Relaxed crystal structures

Ca2ScAl3 (P63/mmc), relaxed in r2SCAN:
{"group": "P6_3/mmc", "cell": {"a": 5.927, "c": 9.326}, "sites": [["Ca", "4f", "1/3", "2/3", 0.0633], ["Sc", "2a", 0, 0, 0], ["Al", "6h", 0.8275, 0.655, 0.25]]}

Y2ScAl3 (P63/mmc), no spin, relaxed in r2SCAN:
{"group": "P6_3/mmc", "cell": {"a": 5.823, "c": 9.091}, "sites": [["Y", "4f", "1/3", "2/3", 0.0607], ["Sc", "2a", 0, 0, 0], ["Al", "6h", 0.8252, 0.6504, 0.25]]}

Sc2TiBe3 (P63/mmc), relaxed in r2SCAN:
{"group": "P6_3/mmc", "cell": {"a": 5.089, "c": 7.934}, "sites": [["Sc", "4f", "1/3", "2/3", 0.0655], ["Ti", "2a", 0, 0, 0], ["Be", "6h", 0.8227, 0.6454, 0.25]]}

Y2ScOs3 (P63/mmc), no spin, relaxed in r2SCAN:
{"group": "P6_3/mmc", "cell": {"a": 5.503, "c": 8.734}, "sites": [["Y", "4f", "1/3", "2/3", 0.0686], ["Sc", "2a", 0, 0, 0], ["Os", "6h", 0.8261, 0.6522, 0.25]]}
